Relaxed structures: P212121 BaGeO3(001) on C2/m SrBi2O4(100)

4 cells of BaGeO3(001) on 4 of SrBi2O4(100), with [110] along [011]; the film is strained by +2.2% and −2.2% in the plane and +0.3% along its normal. The learned potential PET-MAD placed the film on the substrate, for up to three pairs of terminations. DFT then relaxed up to 6 Å on each side of the interface, with the rest of the substrate held and the rest of the film rigid, and the same atoms of each slab alone.

The interface (24 Ba, 32 Bi, 24 Ge, 136 O and 16 Sr atoms), relaxed in r2SCAN+rVV10:
232
Lattice="4.3374 6.0357 0 -13.0122 6.0357 0 0 0 50.4" pbc="T T F"
Bi -6.505 3.102 7.258
Bi -2.168 3.102 7.258
Bi 2.169 3.102 7.258
Bi -6.505 9.137 7.258
O -4.334 3.734 7.556
O 0.003 3.734 7.556
O -10.841 5.21 7.602
O -6.504 5.21 7.602
O -2.167 5.21 7.602
O 2.171 5.21 7.602
O -8.671 9.77 7.556
O -4.334 9.77 7.556
Bi -8.675 5.894 7.684
Bi -4.338 5.894 7.684
Bi 0 5.894 7.684
Bi -8.675 11.93 7.684
O -2.166 2.382 9.153
O -10.841 8.418 9.153
O -6.504 8.418 9.153
O -2.166 8.418 9.153
O -8.674 5.843 9.697
O -4.337 5.843 9.697
O 0.001 5.843 9.697
O -8.674 11.879 9.697
Sr -4.336 3.428 10.317
Sr 0.001 3.428 10.317
Sr -8.674 9.464 10.317
Sr -4.336 9.464 10.317
Sr -10.842 6.593 10.838
Sr -6.505 6.593 10.838
Sr -2.167 6.593 10.838
Sr 2.17 6.593 10.838
O -6.506 4.189 11.466
O -2.169 4.189 11.466
O 2.169 4.189 11.466
O -6.506 10.224 11.466
O 0 1.597 12.006
O -8.675 7.633 12.006
O -4.337 7.633 12.006
O 0 7.633 12.006
Bi -6.506 4.112 13.481
Bi -2.169 4.112 13.481
Bi 2.169 4.112 13.481
Bi -6.506 10.148 13.481
O -8.675 4.797 13.628
O -4.337 4.797 13.628
O 0 4.797 13.628
O -10.843 6.28 13.634
O -6.506 6.28 13.634
O -2.169 6.28 13.634
O 2.169 6.28 13.634
O -8.675 10.832 13.628
Bi 0 0.891 13.92
Bi -8.675 6.927 13.92
Bi -4.337 6.927 13.92
Bi 0 6.927 13.92
Bi -4.337 3.786 16.809
Bi 0 3.786 16.809
Bi -8.675 9.822 16.809
Bi -4.337 9.822 16.809
O -6.506 4.433 17.096
O -2.169 4.433 17.096
O 2.169 4.433 17.096
O -8.675 5.916 17.102
O -4.337 5.916 17.102
O 0 5.916 17.102
O -6.506 10.468 17.096
O -8.675 11.951 17.102
Bi -10.843 6.6 17.248
Bi -6.506 6.6 17.248
Bi -2.169 6.6 17.248
Bi 2.169 6.6 17.248
O -4.337 3.08 18.723
O 0 3.08 18.723
O -8.675 9.115 18.723
O -4.337 9.115 18.723
O -10.849 6.491 19.252
O -6.505 6.508 19.25
O 2.172 6.539 19.265
O -2.163 6.551 19.263
Sr -6.52 4.093 19.849
Sr -2.175 4.141 19.901
Sr 2.176 4.142 19.938
Sr -6.484 10.122 19.866
Sr 0.023 1.242 20.41
Sr -8.68 7.255 20.388
Sr -4.347 7.265 20.405
Sr 0.006 7.302 20.425
O -4.416 4.88 21
O -8.639 4.851 21.077
O -0.035 4.905 21.07
O -8.571 10.886 21.062
O -6.481 8.248 21.529
O -10.812 8.262 21.525
O -2.278 2.374 21.647
O -2.154 8.359 21.647
O 2.149 5.556 22.822
Bi -4.285 4.736 23.006
O -2.179 5.517 22.987
O 0.024 0.951 23.123
Bi -8.614 4.802 23.101
Bi -0.007 4.848 23.081
O -8.659 6.971 23.065
Bi -8.742 10.886 23.06
O -4.384 6.926 23.161
Bi -2.128 1.546 23.505
O -10.837 5.43 23.511
O -0.02 6.962 23.526
Bi -10.768 7.596 23.47
Bi -2.298 7.588 23.512
Bi -6.52 7.67 23.463
O -6.498 5.501 23.59
O -3.474 4.224 25.945
O -4.5 8.858 25.908
O 1.979 5.743 25.97
O -9.968 7.293 26.082
Ba -5.526 5.899 26.421
Ba -0.055 7.482 26.447
Ba -6.518 10.589 26.36
Ba 1.014 3.016 26.556
O -0.711 4.988 27.015
O -12.612 6.524 27.003
O -7.149 8.033 27.007
O -6.098 3.431 27.086
Ge -2.265 4.252 27.147
Ge 3.197 5.775 27.166
Ge -8.695 7.309 27.213
Ge -3.341 8.773 27.152
O -1.861 2.505 27.497
O -8.3 5.553 27.522
O -3.006 7.008 27.468
O -9.422 10.066 27.518
O -2.854 4.647 28.818
O 2.603 6.177 28.836
O -3.958 9.172 28.817
O -9.265 7.716 28.89
Ge -2.266 1.845 29.127
Ge -8.765 4.86 29.117
Ge -3.384 6.353 29.103
Ge -9.819 9.417 29.149
O 1.472 3.225 29.241
O -5.097 6.198 29.223
O 0.358 7.72 29.246
O -6.148 10.79 29.184
Ba -5.655 3.577 29.935
Ba -0.236 5.108 29.946
Ba -12.13 6.613 29.936
Ba -6.671 8.151 29.91
O -1.297 2.457 30.409
O -7.81 5.422 30.429
O -2.413 6.956 30.39
O -8.871 10.037 30.44
O -4.543 4.077 32.287
O 0.878 5.586 32.287
O -11.049 7.095 32.287
O -5.628 8.604 32.287
Ba -2.4 2.336 32.789
Ba -8.906 5.354 32.789
Ba -3.485 6.863 32.789
Ba -9.991 9.881 32.789
O -1.782 4.828 33.441
O 3.64 6.337 33.441
O -8.288 7.846 33.441
O -2.866 9.355 33.441
Ge -5.663 4.078 33.592
Ge -0.241 5.587 33.592
Ge -12.169 7.096 33.592
Ge -6.747 8.604 33.592
O 0.522 2.815 33.916
O -5.984 5.832 33.916
O -0.562 7.341 33.916
O -7.068 10.359 33.916
O -5.01 3.686 35.227
O 0.412 5.194 35.227
O -11.516 6.703 35.227
O -6.094 8.212 35.227
Ge 0.919 3.482 35.548
Ge -5.587 6.5 35.548
Ge -0.165 8.009 35.548
Ge -6.671 11.027 35.548
O -2.797 2.157 35.692
O 2.624 3.666 35.692
O -9.303 5.175 35.692
O -3.882 6.684 35.692
Ba -2.225 4.767 36.354
Ba 3.196 6.276 36.354
Ba -8.731 7.785 36.354
Ba -3.31 9.294 36.354
O -0.04 2.865 36.836
O -6.546 5.882 36.836
O -1.124 7.391 36.836
O -7.63 10.409 36.836
O -3.299 4.352 38.71
O 2.123 5.861 38.71
O -9.805 7.37 38.71
O -4.384 8.879 38.71
Ba 1.067 2.992 39.225
Ba -5.439 6.01 39.225
Ba -0.017 7.519 39.225
Ba -6.523 10.537 39.225
O -6.048 3.497 39.949
O -0.626 5.006 39.949
O -12.554 6.515 39.949
O -7.132 8.024 39.949
Ge -2.196 4.276 40.025
Ge 3.225 5.785 40.025
Ge -8.702 7.294 40.025
Ge -3.28 8.803 40.025
O -1.896 2.517 40.293
O -8.403 5.535 40.293
O -2.981 7.044 40.293
O -9.487 10.062 40.293
O -2.854 4.682 41.649
O 2.568 6.191 41.649
O -9.36 7.7 41.649
O -3.938 9.209 41.649
Ge -2.218 1.9 41.982
Ge -8.724 4.918 41.982
Ge -3.302 6.427 41.982
Ge -9.808 9.445 41.982
O 1.5 3.252 42.148
O -5.006 6.27 42.148
O 0.415 7.779 42.148
O -6.091 10.797 42.148
Ba -5.635 3.602 42.707
Ba -0.213 5.111 42.707
Ba -12.141 6.62 42.707
Ba -6.719 8.129 42.707
O -1.105 2.509 43.116
O -7.611 5.527 43.116
O -2.189 7.035 43.116
O -8.695 10.053 43.116

The strained slab of P212121 BaGeO3(001) alone (24 Ba, 24 Ge and 72 O atoms), relaxed in r2SCAN+rVV10:
120
Lattice="4.3374 6.0357 0 -13.0122 6.0357 0 0 0 30.24" pbc="T T F"
O -3.467 4.235 6.556
O 1.955 5.744 6.555
O -9.974 7.253 6.556
O -4.553 8.761 6.556
Ba 1.071 2.985 6.998
Ba -5.435 6.003 6.998
Ba -0.013 7.512 6.998
Ba -6.52 10.529 6.999
O -6.091 3.48 7.551
O -0.669 4.988 7.554
O -12.597 6.497 7.555
O -7.176 8.006 7.554
Ge -2.22 4.257 7.713
Ge 3.201 5.766 7.713
Ge -8.728 7.274 7.713
Ge -3.305 8.784 7.712
O -1.812 2.506 8.051
O -8.319 5.524 8.051
O -2.895 7.033 8.051
O -9.403 10.051 8.051
O -2.789 4.657 9.398
O 2.631 6.166 9.398
O -9.297 7.674 9.398
O -3.873 9.184 9.398
Ge -2.235 1.837 9.667
O 1.464 3.199 9.727
Ge -8.741 4.854 9.666
O -5.042 6.217 9.726
Ge -3.319 6.364 9.666
O 0.38 7.726 9.727
Ge -9.825 9.381 9.667
O -6.126 10.742 9.727
Ba -5.609 3.584 10.47
Ba -0.187 5.093 10.47
Ba -12.115 6.601 10.47
Ba -6.694 8.11 10.47
O -1.291 2.438 10.971
O -7.797 5.457 10.97
O -2.375 6.966 10.971
O -8.881 9.983 10.971
O -4.538 4.054 12.837
O 0.884 5.563 12.837
O -11.044 7.072 12.837
O -5.622 8.581 12.837
Ba -2.395 2.313 13.34
Ba -8.901 5.331 13.34
Ba -3.479 6.84 13.34
Ba -9.985 9.858 13.34
O -1.777 4.805 13.992
O 3.645 6.314 13.992
O -8.283 7.823 13.992
O -2.861 9.332 13.992
Ge -5.657 4.055 14.142
Ge -0.236 5.564 14.142
Ge -12.163 7.073 14.142
Ge -6.742 8.582 14.142
O 0.527 2.792 14.466
O -5.979 5.81 14.466
O -0.557 7.319 14.466
O -7.063 10.336 14.466
O -5.004 3.663 15.778
O 0.418 5.172 15.778
O -11.51 6.681 15.778
O -6.088 8.189 15.778
Ge 0.924 3.459 16.098
Ge -5.582 6.477 16.098
Ge -0.16 7.986 16.098
Ge -6.666 11.004 16.098
O -2.792 2.135 16.242
O -9.298 5.152 16.242
O -3.876 6.661 16.242
O -10.382 9.679 16.242
Ba -2.22 4.744 16.905
Ba 3.202 6.253 16.905
Ba -8.726 7.762 16.905
Ba -3.304 9.271 16.905
O -0.034 2.842 17.386
O -6.54 5.86 17.386
O -1.119 7.369 17.386
O -7.625 10.386 17.386
O -3.294 4.329 19.261
O 2.128 5.838 19.261
O -9.8 7.347 19.261
O -4.378 8.856 19.261
Ba 1.073 2.969 19.775
Ba -5.433 5.987 19.775
Ba -0.012 7.496 19.775
Ba -6.518 10.514 19.775
O -6.042 3.474 20.5
O -0.621 4.983 20.5
O -12.549 6.492 20.5
O -7.127 8.001 20.5
Ge -2.191 4.253 20.575
Ge 3.231 5.762 20.575
Ge -8.697 7.271 20.575
Ge -3.275 8.78 20.575
O -1.891 2.494 20.843
O -8.397 5.512 20.843
O -2.975 7.021 20.843
O -9.482 10.039 20.843
O -2.849 4.659 22.199
O 2.573 6.168 22.199
O -9.355 7.677 22.199
O -3.933 9.186 22.199
Ge -2.212 1.877 22.532
Ge -8.719 4.895 22.532
Ge -3.297 6.404 22.532
Ge -9.803 9.422 22.532
O 1.505 3.229 22.699
O -5.001 6.247 22.699
O 0.421 7.756 22.699
O -6.085 10.774 22.699
Ba -5.63 3.579 23.257
Ba -0.208 5.088 23.257
Ba -12.136 6.597 23.257
Ba -6.714 8.106 23.257
O -1.099 2.486 23.667
O -7.605 5.504 23.667
O -2.184 7.013 23.667
O -8.69 10.031 23.667
